Relaxed structures from a DFT study of Li on Ga's site in GaAs (F-43m)

They can include metastable forms and reference structures, such as a clean host or a free molecule. Learned potentials proposed many of the starting structures, and made any amorphous part.

A periodic cell (As128Ga127Li, charge -2), relaxed in r2SCAN:
256
Lattice="-11.3357 11.3357 11.3357 11.3357 -11.3357 11.3357 11.3357 11.3357 -11.3357" pbc="T T T"
As 12.742 9.922 -9.909
As 9.905 12.745 -9.906
Ga 11.306 8.526 -8.476
Ga 8.427 11.425 -8.418
As 7.095 7.107 -7.073
As 12.742 7.093 -7.079
As 9.878 9.926 -7.077
As 6.918 12.586 -6.919
Ga 8.427 14.085 -5.757
Ga 5.672 5.692 -5.672
Ga 11.326 5.679 -5.654
Ga 14.159 8.505 -5.66
Ga 11.297 11.335 -5.667
Ga 5.671 16.979 -5.663
Ga 8.427 8.585 -5.578
As 6.919 10.083 -4.416
As 7.087 4.26 -4.25
As 4.27 7.111 -4.252
As 9.905 7.097 -4.258
As 12.738 9.919 -4.252
As 4.407 12.725 -4.277
As 9.878 12.744 -4.258
As 7.095 15.563 -4.262
As 4.254 18.415 -4.25
As 12.753 4.252 -4.249
Ga 2.859 5.687 -2.857
Ga 5.767 8.58 -2.913
Ga 8.427 11.245 -2.917
Ga 5.675 2.842 -2.835
Ga 11.341 2.832 -2.829
Ga 17.011 2.832 -2.825
Ga 8.507 5.682 -2.828
Ga 14.173 5.663 -2.826
Ga 11.32 8.497 -2.829
Ga 2.905 11.445 -2.82
Ga 5.651 14.184 -2.818
Ga 2.83 17.011 -2.821
As 1.417 1.417 -1.414
As 7.089 1.418 -1.415
As 12.759 1.416 -1.413
As 18.423 1.417 -1.407
As 15.59 4.246 -1.41
As 4.254 4.257 -1.42
As 9.923 4.25 -1.414
As 1.437 7.087 -1.42
As 7.077 7.094 -1.426
As 12.754 7.083 -1.415
As 4.27 9.92 -1.444
As 9.905 9.926 -1.429
As 7.095 12.741 -1.44
As 1.405 12.762 -1.396
As 4.247 15.606 -1.396
As 1.413 18.43 -1.407
Ga -0.01 0.012 0.013
Ga 5.669 0.002 0.002
Ga 17.007 -0.005 0.024
Ga 2.837 2.841 -0.004
Ga 8.511 2.833 0.005
Ga 14.195 2.81 0.02
Ga 0.01 5.674 -0.007
Ga 5.679 5.676 -0.008
Ga 11.345 5.66 0.007
Ga 2.859 8.525 -0.02
Ga 8.507 8.496 -0.014
Ga 14.173 8.493 0.005
Ga 0 11.343 0.011
Ga 5.672 11.339 -0.024
Ga 11.326 11.322 -0.012
Ga 2.83 14.181 0.009
Ga 8.49 14.151 -0.018
Ga -0.008 17.015 0.013
As 7.088 -1.417 1.418
As 18.431 -1.406 1.44
As 4.25 1.418 1.418
As 9.931 1.412 1.422
As 15.606 1.414 1.445
As 7.087 4.25 1.418
As 12.772 4.247 1.42
As 18.413 4.24 1.428
As 1.418 4.252 1.416
As -1.413 7.084 1.415
As 4.254 7.088 1.411
As 9.923 7.082 1.418
As 15.59 7.078 1.421
As 1.424 9.918 1.414
As 7.087 9.918 1.408
As 9.917 12.748 1.412
As -1.422 12.755 1.426
As 4.254 12.752 1.412
As 1.413 15.595 1.428
As 7.085 15.582 1.412
As -1.423 18.429 1.426
Ga 5.666 -2.827 2.842
Ga 14.242 -0.11 2.821
Ga 2.823 0.007 2.839
Ga 8.509 -0.003 2.837
Ga -0.015 2.838 2.83
Ga 5.67 2.833 2.834
Ga 11.355 2.834 2.834
Ga -2.828 5.653 2.829
Ga 2.837 5.672 2.827
Ga 8.511 5.662 2.834
Ga 0.006 8.502 2.83
Ga 5.675 8.502 2.826
Ga 11.341 8.496 2.835
Ga -2.837 11.337 2.84
Ga 2.838 11.339 2.83
Ga 8.5 11.33 2.827
Ga -0.004 14.176 2.842
Ga 5.664 14.17 2.83
Ga 2.826 17.015 2.846
Ga 17.102 2.754 2.914
Ga 14.195 5.647 2.858
Ga -2.846 17.021 2.853
As 9.93 -1.42 4.248
As 12.799 1.421 4.247
As 4.249 4.249 4.25
As 7.089 7.082 4.25
As 4.253 9.916 4.248
As 7.082 12.749 4.248
As 7.088 -4.251 4.252
As 4.246 -1.414 4.256
As 15.745 -1.391 4.279
As 1.402 1.415 4.252
As 7.089 1.415 4.253
As -1.431 4.238 4.259
As 9.931 4.246 4.256
As 15.606 4.223 4.253
As -4.249 7.075 4.251
As 1.417 7.081 4.251
As 12.759 7.081 4.252
As -1.416 9.917 4.251
As 9.92 9.918 4.25
As -4.253 12.755 4.255
As 1.419 12.753 4.252
As -1.419 15.592 4.256
As 4.251 15.589 4.253
Ga 14.241 -2.848 5.559
Ga 5.669 -5.667 5.671
Ga 8.509 -2.832 5.666
Ga 5.667 -0.001 5.669
Ga 11.35 -0.001 5.668
Li 14.406 0 5.668
Ga 2.823 2.829 5.661
Ga 8.509 2.831 5.671
Ga -0.01 5.654 5.656
Ga 5.669 5.665 5.665
Ga 11.336 5.678 5.676
Ga -2.835 8.493 5.663
Ga 2.835 8.499 5.664
Ga 8.499 8.506 5.67
Ga -5.67 11.335 5.669
Ga 0.001 11.335 5.668
Ga 5.666 11.335 5.668
Ga -2.835 14.177 5.673
Ga 2.835 14.171 5.673
Ga 8.498 14.164 5.667
Ga 14.241 2.847 5.778
As 7.089 -7.083 7.087
As 12.759 -7.083 7.086
As 4.25 -4.251 7.087
As 9.931 -4.247 7.081
As 7.089 -1.417 7.085
As 12.799 -1.422 7.089
As 4.246 1.412 7.081
As 9.93 1.419 7.088
As 1.406 4.241 7.081
As 7.088 4.249 7.084
As 12.741 4.271 7.096
As -1.419 7.078 7.081
As 4.251 7.081 7.084
As 9.913 7.093 7.088
As -4.253 9.915 7.082
As 1.419 9.917 7.084
As 7.083 9.921 7.088
As -7.082 12.755 7.087
As -1.416 12.753 7.086
As 4.254 12.754 7.088
Ga 11.341 -8.498 8.502
Ga 8.511 -5.663 8.502
Ga 5.67 -2.835 8.503
Ga 11.355 -2.835 8.503
Ga 2.823 -0.008 8.498
Ga 8.509 0.002 8.499
Ga -0.029 2.808 8.477
Ga 5.666 2.825 8.494
Ga 11.34 2.845 8.514
Ga -2.846 5.649 8.484
Ga 2.826 5.655 8.491
Ga 8.498 5.673 8.507
Ga -5.671 8.497 8.503
Ga -0.004 8.494 8.494
Ga 5.664 8.5 8.506
Ga 11.332 8.509 8.509
Ga -8.501 11.339 8.505
Ga -2.837 11.333 8.497
Ga 2.838 11.331 8.506
Ga 8.5 11.34 8.51
As 9.923 -7.083 9.919
As 7.087 -4.251 9.919
As 4.25 -1.419 9.918
As 9.931 -1.413 9.915
As 1.406 1.411 9.91
As 7.088 1.416 9.918
As -1.423 4.241 9.91
As 4.248 4.239 9.908
As 9.914 4.257 9.926
As -4.251 7.079 9.916
As 1.413 7.075 9.909
As 7.084 7.088 9.924
As -7.085 9.919 9.922
As -1.422 9.915 9.911
As 4.253 9.918 9.924
As 9.917 9.922 9.925
Ga 5.679 -5.678 11.346
Ga 8.511 -2.835 11.331
Ga 5.669 -0.003 11.334
Ga 2.826 2.822 11.324
Ga 8.498 2.838 11.342
Ga -5.674 5.678 11.348
Ga -0.008 5.655 11.324
Ga 5.662 5.656 11.325
Ga -8.509 8.512 11.348
Ga -2.838 8.496 11.33
Ga 2.83 8.489 11.327
Ga 0.001 11.327 11.326
Ga 8.507 -8.497 11.35
Ga 8.49 8.519 11.354
As 4.251 1.415 12.75
As 1.413 4.24 12.744
As -1.422 7.077 12.746
As 4.247 7.064 12.732
As 1.405 9.907 12.733
As 1.417 -1.419 12.751
As 7.089 -1.419 12.751
As 7.085 4.255 12.757
As -7.088 7.096 12.765
Ga 5.675 -2.843 14.171
Ga 2.835 -0.005 14.168
Ga -0.004 2.825 14.163
Ga 5.664 2.837 14.169
Ga -2.838 5.661 14.165
Ga 2.83 5.659 14.158
Ga 0.004 8.489 14.158
Ga 5.651 8.486 14.154
As 4.254 -1.421 15.585
As 1.419 1.415 15.586
As -1.422 4.242 15.584
As 4.254 4.255 15.587
As 1.405 7.064 15.577
Ga 2.838 -2.839 17.008
Ga 0.001 -0.001 17.004
Ga 2.838 2.837 17
Ga 0 5.656 16.996
As 1.419 -1.417 18.422
As -1.416 1.417 18.422

A periodic cell (As128Ga127Li, charge -2), relaxed in HSE06:
256
Lattice="-11.3671 11.3671 11.3671 11.3671 -11.3671 11.3671 11.3671 11.3671 -11.3671" pbc="T T T"
Ga 11.428 8.548 -8.548
Ga 8.548 11.428 -8.548
As 7.111 7.111 -7.112
As 12.787 7.092 -7.092
As 9.95 9.951 -7.131
As 7.092 12.788 -7.092
Ga 5.692 5.692 -5.692
Ga 11.375 5.678 -5.679
Ga 8.542 8.542 -5.704
Ga 5.678 11.375 -5.679
As 7.109 4.267 -4.267
As 12.79 4.255 -4.255
As 4.267 7.109 -4.267
As 9.948 7.108 -4.269
As 7.108 9.948 -4.269
As 4.255 12.79 -4.255
Ga 5.679 2.848 -2.848
Ga 11.369 2.837 -2.837
Ga 17.071 2.825 -2.825
Ga 2.848 5.68 -2.848
Ga 8.529 5.689 -2.848
Ga 14.215 5.678 -2.837
Ga 5.689 8.53 -2.848
Ga 11.371 8.527 -2.849
Ga 2.837 11.369 -2.837
Ga 8.527 11.371 -2.849
Ga 5.678 14.215 -2.837
Ga 2.824 17.071 -2.825
As 1.398 1.399 -1.399
As 7.095 1.42 -1.42
As 12.791 1.418 -1.418
As 18.497 1.416 -1.416
As 4.275 4.275 -1.421
As 9.945 4.263 -1.421
As 15.635 4.259 -1.419
As 1.42 7.095 -1.42
As 7.112 7.112 -1.423
As 12.788 7.104 -1.422
As 4.262 9.945 -1.421
As 9.949 9.949 -1.425
As 1.418 12.792 -1.418
As 7.104 12.788 -1.422
As 4.259 15.636 -1.419
As 1.416 18.498 -1.416
Ga 2.819 2.819 -0.061
Li -0.001 0 0
Ga 5.657 0 0
Ga 11.367 0 0
Ga 17.076 0 0
Ga 8.517 2.84 -0.004
Ga 14.216 2.84 0.004
Ga 0 5.658 0
Ga 5.688 5.688 -0.009
Ga 11.367 5.683 0
Ga 2.84 8.518 -0.004
Ga 8.529 8.53 -0.002
Ga 0 11.367 0
Ga 5.683 11.367 0
Ga 2.84 14.216 0.004
Ga 0 17.076 0
As 1.398 -1.399 1.398
As 7.095 -1.421 1.42
As 12.791 -1.418 1.418
As 18.497 -1.416 1.416
As -1.399 1.398 1.399
As 4.236 1.416 1.416
As 9.942 1.418 1.418
As 15.638 1.42 1.42
As 1.416 4.236 1.416
As 7.098 4.259 1.419
As 12.789 4.262 1.421
As -1.421 7.095 1.42
As 4.259 7.098 1.419
As 9.945 7.104 1.422
As 1.418 9.942 1.418
As 7.104 9.946 1.422
As -1.419 12.792 1.418
As 4.262 12.789 1.421
As 1.42 15.639 1.42
As -1.417 18.498 1.416
Ga 5.679 -2.848 2.848
Ga 11.369 -2.837 2.837
Ga 17.071 -2.825 2.825
Ga 2.819 -0.061 2.819
Ga 8.517 -0.004 2.84
Ga 14.216 0.004 2.84
Ga -0.061 2.819 2.819
Ga 5.663 2.825 2.825
Ga 11.365 2.837 2.837
Ga 17.054 2.848 2.848
Ga -2.849 5.68 2.848
Ga 2.824 5.663 2.825
Ga 8.519 5.678 2.837
Ga 14.204 5.689 2.848
Ga -0.004 8.518 2.84
Ga 5.678 8.519 2.837
Ga 11.363 8.527 2.849
Ga -2.838 11.369 2.837
Ga 2.837 11.365 2.837
Ga 8.527 11.363 2.849
Ga 0.004 14.216 2.84
Ga 5.689 14.204 2.848
Ga -2.825 17.071 2.825
Ga 2.848 17.054 2.848
As 1.416 1.416 4.236
As 7.109 -4.267 4.267
As 12.79 -4.255 4.255
As 4.274 -1.421 4.275
As 9.945 -1.422 4.263
As 15.635 -1.419 4.259
As 7.098 1.419 4.259
As 12.789 1.421 4.262
As -1.421 4.275 4.275
As 4.255 4.255 4.255
As 9.944 4.255 4.255
As 15.625 4.267 4.267
As -4.267 7.109 4.267
As 1.419 7.098 4.259
As 7.1 7.1 4.258
As 12.786 7.108 4.269
As -1.422 9.945 4.263
As 4.255 9.944 4.255
As 9.946 9.946 4.272
As -4.256 12.79 4.255
As 1.421 12.789 4.263
As 7.108 12.786 4.269
As -1.42 15.636 4.259
As 4.267 15.625 4.267
Ga 5.692 -5.692 5.692
Ga 11.375 -5.679 5.678
Ga 2.848 -2.848 5.68
Ga 8.529 -2.848 5.689
Ga 14.214 -2.837 5.678
Ga 0 0 5.658
Ga 5.688 -0.009 5.689
Ga 11.367 0 5.683
Ga -2.849 2.848 5.68
Ga 2.824 2.825 5.663
Ga 8.519 2.837 5.678
Ga 14.204 2.848 5.689
Ga -5.693 5.692 5.692
Ga -0.009 5.688 5.689
Ga 5.674 5.675 5.675
Ga 11.358 5.678 5.678
Ga -2.848 8.53 5.689
Ga 2.837 8.519 5.678
Ga 8.518 8.519 5.687
Ga -5.679 11.375 5.679
Ga 0 11.367 5.683
Ga 5.678 11.358 5.678
Ga -2.838 14.215 5.678
Ga 2.847 14.204 5.689
As 7.111 -7.112 7.112
As 12.787 -7.092 7.092
As 4.267 -4.267 7.109
As 9.948 -4.269 7.108
As 1.42 -1.42 7.095
As 7.111 -1.423 7.112
As 12.788 -1.422 7.105
As -1.421 1.42 7.095
As 4.259 1.419 7.098
As 9.945 1.422 7.104
As -4.267 4.267 7.109
As 1.419 4.259 7.098
As 7.1 4.258 7.1
As 12.786 4.269 7.108
As -7.112 7.111 7.112
As -1.423 7.112 7.112
As 4.258 7.1 7.1
As 9.946 7.092 7.092
As -4.269 9.948 7.108
As 1.421 9.946 7.104
As 7.092 9.946 7.092
As -7.093 12.788 7.092
As -1.422 12.788 7.104
As 4.268 12.786 7.108
Ga 11.428 -8.548 8.548
Ga 8.542 -5.704 8.542
Ga 5.689 -2.848 8.53
Ga 11.371 -2.849 8.527
Ga 2.84 -0.004 8.518
Ga 8.529 -0.002 8.53
Ga -0.004 2.84 8.518
Ga 5.677 2.837 8.519
Ga 11.363 2.849 8.527
Ga -2.848 5.689 8.53
Ga 2.837 5.678 8.519
Ga 8.518 5.687 8.519
Ga -5.704 8.542 8.542
Ga -0.002 8.53 8.53
Ga 5.687 8.519 8.519
Ga 11.306 8.548 8.548
Ga 8.548 11.306 8.548
Ga -8.549 11.428 8.548
Ga -2.85 11.371 8.527
Ga 2.849 11.363 8.527
As 7.108 -4.269 9.948
As 4.262 -1.422 9.945
As 9.949 -1.425 9.949
As 1.418 1.418 9.942
As 7.104 1.422 9.946
As -1.422 4.262 9.945
As 4.255 4.255 9.944
As 9.946 4.271 9.947
As -4.269 7.108 9.948
As 1.421 7.104 9.946
As 7.092 7.092 9.946
As -1.425 9.949 9.949
As 4.271 9.947 9.947
As 9.95 -7.131 9.951
As -7.131 9.951 9.951
As 9.968 9.968 9.968
Ga 8.548 8.548 11.306
Ga 8.548 -8.548 11.428
Ga 5.678 -5.679 11.376
Ga 2.837 -2.837 11.369
Ga 8.527 -2.849 11.371
Ga 0 0 11.367
Ga 5.683 0 11.367
Ga -2.838 2.837 11.369
Ga 2.837 2.837 11.365
Ga 8.527 2.849 11.363
Ga -5.679 5.678 11.375
Ga 0 5.683 11.367
Ga 5.678 5.678 11.359
Ga -8.548 8.548 11.428
Ga -2.85 8.527 11.371
Ga 2.849 8.527 11.363
As 7.092 -7.092 12.788
As 4.255 -4.255 12.79
As 1.418 -1.418 12.792
As 7.104 -1.422 12.788
As -1.419 1.418 12.792
As 4.262 1.421 12.789
As -4.256 4.255 12.79
As 1.421 4.262 12.789
As 7.108 4.269 12.786
As -7.092 7.092 12.788
As -1.422 7.104 12.788
As 4.268 7.108 12.786
Ga 5.678 -2.837 14.215
Ga 2.84 0.004 14.216
Ga 0.004 2.84 14.216
Ga 5.689 2.848 14.204
Ga -2.838 5.678 14.215
Ga 2.847 5.689 14.204
As 4.259 -1.419 15.636
As 1.42 1.42 15.639
As -1.42 4.259 15.636
As 4.267 4.267 15.625
Ga 2.824 -2.825 17.071
Ga 0 0 17.076
Ga -2.825 2.825 17.071
Ga 2.848 2.848 17.054
As 1.416 -1.416 18.498
As -1.417 1.416 18.498

A periodic cell (As128Ga127Li, charge -2), relaxed in DD-r2SCAN (8.6% exact exchange):
256
Lattice="-11.3151 11.3151 11.3151 11.3151 -11.3151 11.3151 11.3151 11.3151 -11.3151" pbc="T T T"
Ga 11.374 8.508 -8.508
Ga 8.507 11.375 -8.507
As 7.078 7.079 -7.079
As 12.728 7.059 -7.059
As 9.904 9.905 -7.097
As 7.058 12.729 -7.058
Ga 5.665 5.666 -5.666
Ga 11.322 5.652 -5.652
Ga 8.502 8.503 -5.677
Ga 5.651 11.324 -5.651
As 7.075 4.248 -4.247
As 12.73 4.235 -4.235
As 4.246 7.076 -4.247
As 9.901 7.075 -4.249
As 7.074 9.902 -4.249
As 4.234 12.731 -4.235
Ga 5.652 2.835 -2.835
Ga 11.316 2.824 -2.824
Ga 16.991 2.812 -2.811
Ga 2.834 5.654 -2.835
Ga 8.489 5.663 -2.834
Ga 14.149 5.652 -2.824
Ga 5.662 8.491 -2.834
Ga 11.318 8.488 -2.836
Ga 2.823 11.317 -2.824
Ga 8.487 11.319 -2.836
Ga 5.651 14.15 -2.824
Ga 2.811 16.993 -2.812
As 1.395 1.396 -1.395
As 7.062 1.414 -1.414
As 12.732 1.412 -1.411
As 18.411 1.41 -1.409
As 9.898 4.243 -1.414
As 15.563 4.239 -1.412
As 4.255 4.256 -1.414
As 1.413 7.063 -1.414
As 7.078 7.08 -1.416
As 12.729 7.072 -1.415
As 4.242 9.9 -1.414
As 9.902 9.903 -1.418
As 1.41 12.733 -1.411
As 7.071 12.73 -1.415
As 4.238 15.564 -1.412
As 1.409 18.413 -1.409
Ga 2.806 2.807 -0.059
Li -0.001 0 0.001
Ga 5.631 0 0
Ga 11.314 0 0
Ga 16.997 0 0.001
Ga 8.478 2.827 -0.004
Ga 14.15 2.827 0.005
Ga -0.001 5.632 0
Ga 5.662 5.663 -0.008
Ga 11.314 5.657 0
Ga 2.826 8.479 -0.004
Ga 8.49 8.491 -0.002
Ga -0.001 11.315 0
Ga 5.656 11.315 0
Ga 2.826 14.151 0.005
Ga -0.001 16.998 0
As 1.395 -1.395 1.396
As 7.062 -1.414 1.415
As 12.732 -1.412 1.412
As 18.412 -1.41 1.41
As -1.397 1.396 1.397
As 4.216 1.41 1.41
As 9.895 1.412 1.412
As 15.566 1.414 1.415
As 1.409 4.217 1.41
As 7.065 4.24 1.413
As 12.729 4.243 1.415
As -1.415 7.063 1.415
As 4.238 7.066 1.413
As 9.899 7.072 1.416
As 1.41 9.897 1.412
As 7.071 9.9 1.416
As -1.413 12.733 1.412
As 4.242 12.731 1.415
As 1.413 15.567 1.415
As -1.411 18.413 1.41
Ga 5.653 -2.835 2.836
Ga 11.316 -2.824 2.824
Ga 16.992 -2.812 2.813
Ga 2.806 -0.06 2.808
Ga 8.478 -0.004 2.828
Ga 14.15 0.004 2.828
Ga -0.061 2.807 2.808
Ga 5.636 2.812 2.812
Ga 11.312 2.824 2.824
Ga 16.975 2.835 2.836
Ga 2.811 5.637 2.812
Ga -2.837 5.654 2.836
Ga 8.479 5.652 2.825
Ga 14.138 5.663 2.835
Ga -0.005 8.479 2.828
Ga 5.651 8.48 2.825
Ga 11.31 8.488 2.837
Ga -2.825 11.317 2.824
Ga 2.823 11.313 2.824
Ga 8.487 11.311 2.837
Ga 5.662 14.139 2.835
Ga 0.003 14.151 2.828
Ga -2.813 16.993 2.812
Ga 2.834 16.977 2.836
As 7.075 -4.248 4.248
As 12.73 -4.235 4.236
As 9.898 -1.415 4.243
As 15.563 -1.413 4.24
As 1.409 1.41 4.218
As 7.065 1.413 4.24
As 12.729 1.415 4.243
As 4.235 4.236 4.236
As 9.897 4.235 4.236
As 15.552 4.248 4.248
As -4.249 7.077 4.248
As 1.411 7.066 4.24
As 7.066 7.067 4.239
As 12.726 7.075 4.25
As -1.416 9.9 4.243
As 4.234 9.899 4.236
As -4.237 12.731 4.236
As 1.413 12.731 4.244
As 7.074 12.728 4.25
As -1.414 15.564 4.24
As 4.246 15.554 4.248
As 4.255 -1.414 4.257
As -1.415 4.256 4.257
As 9.9 9.901 4.253
Ga -0.001 0 5.633
Ga 2.811 2.812 5.638
Ga 5.648 5.649 5.649
Ga 5.665 -5.666 5.667
Ga 11.322 -5.652 5.653
Ga 2.834 -2.835 5.654
Ga 8.49 -2.835 5.664
Ga 14.149 -2.824 5.652
Ga 5.662 -0.009 5.664
Ga 11.314 0 5.658
Ga -2.836 2.835 5.654
Ga 8.479 2.824 5.652
Ga 14.138 2.835 5.664
Ga -5.667 5.666 5.667
Ga -0.01 5.663 5.663
Ga 11.305 5.652 5.653
Ga -2.836 8.491 5.664
Ga 2.823 8.48 5.652
Ga 8.478 8.48 5.662
Ga -5.653 11.323 5.653
Ga -0.001 11.315 5.658
Ga 5.651 11.306 5.653
Ga -2.826 14.15 5.652
Ga 2.833 14.139 5.664
As 7.078 -7.079 7.08
As 12.728 -7.059 7.06
As 4.246 -4.248 7.077
As 9.901 -4.249 7.076
As 1.413 -1.414 7.064
As 7.078 -1.417 7.08
As 12.729 -1.416 7.072
As -1.415 1.414 7.064
As 4.238 1.413 7.066
As 9.899 1.415 7.072
As -4.249 4.248 7.077
As 1.411 4.239 7.066
As 7.066 4.238 7.068
As 12.726 4.249 7.076
As -7.08 7.079 7.079
As -1.418 7.08 7.08
As 4.237 7.067 7.068
As 9.9 7.059 7.059
As -4.251 9.902 7.076
As 1.414 9.9 7.072
As 7.058 9.901 7.06
As -7.06 12.729 7.059
As -1.417 12.73 7.072
As 4.248 12.728 7.076
Ga 11.374 -8.508 8.509
Ga 8.502 -5.678 8.504
Ga 5.662 -2.835 8.491
Ga 11.318 -2.836 8.488
Ga 2.826 -0.004 8.479
Ga 8.49 -0.002 8.491
Ga -0.005 2.827 8.479
Ga 5.651 2.824 8.481
Ga 11.31 2.836 8.488
Ga -2.836 5.663 8.491
Ga 2.823 5.652 8.481
Ga 8.479 5.661 8.48
Ga -5.679 8.503 8.504
Ga -0.003 8.491 8.491
Ga 5.66 8.48 8.48
Ga 11.254 8.508 8.509
Ga -2.838 11.319 8.488
Ga 2.835 11.311 8.488
Ga 8.507 11.255 8.509
Ga -8.509 11.375 8.509
As 9.904 -7.098 9.906
As 7.074 -4.249 9.903
As 4.242 -1.415 9.9
As 9.902 -1.418 9.904
As 1.41 1.411 9.897
As 7.071 1.415 9.901
As -1.416 4.243 9.9
As 4.234 4.235 9.899
As 9.9 4.252 9.901
As -4.251 7.075 9.903
As 1.414 7.072 9.901
As 7.058 7.059 9.901
As -7.099 9.905 9.906
As -1.42 9.903 9.904
As 4.251 9.901 9.901
As 9.918 9.919 9.92
Ga 5.651 -5.652 11.324
Ga 2.823 -2.824 11.318
Ga 8.486 -2.836 11.32
Ga -0.001 0 11.316
Ga 5.656 0 11.316
Ga -2.825 2.824 11.318
Ga 2.823 2.824 11.314
Ga 8.487 2.836 11.311
Ga -5.653 5.652 11.324
Ga -0.001 5.657 11.316
Ga 5.651 5.652 11.307
Ga -2.838 8.488 11.32
Ga 2.835 8.488 11.311
Ga 8.507 8.508 11.256
Ga 8.507 -8.508 11.376
Ga -8.509 8.508 11.376
As 7.058 -7.059 12.73
As 4.234 -4.235 12.732
As 1.41 -1.412 12.734
As 7.071 -1.416 12.73
As -1.413 1.411 12.734
As 4.242 1.415 12.731
As -4.237 4.235 12.732
As 1.413 4.243 12.731
As 7.074 4.249 12.728
As -7.06 7.059 12.73
As -1.417 7.072 12.73
As 4.248 7.075 12.728
Ga 5.662 2.835 14.14
Ga 2.833 5.663 14.14
Ga 5.65 -2.824 14.15
Ga 2.826 0.004 14.152
Ga 0.003 2.827 14.152
Ga -2.826 5.652 14.15
As 4.238 -1.413 15.565
As 1.413 1.414 15.568
As -1.414 4.239 15.565
As 4.246 4.247 15.554
Ga 2.811 -2.812 16.993
Ga -0.001 0 16.999
Ga -2.813 2.812 16.993
Ga 2.834 2.835 16.977
As 1.408 -1.41 18.413
As -1.411 1.41 18.413
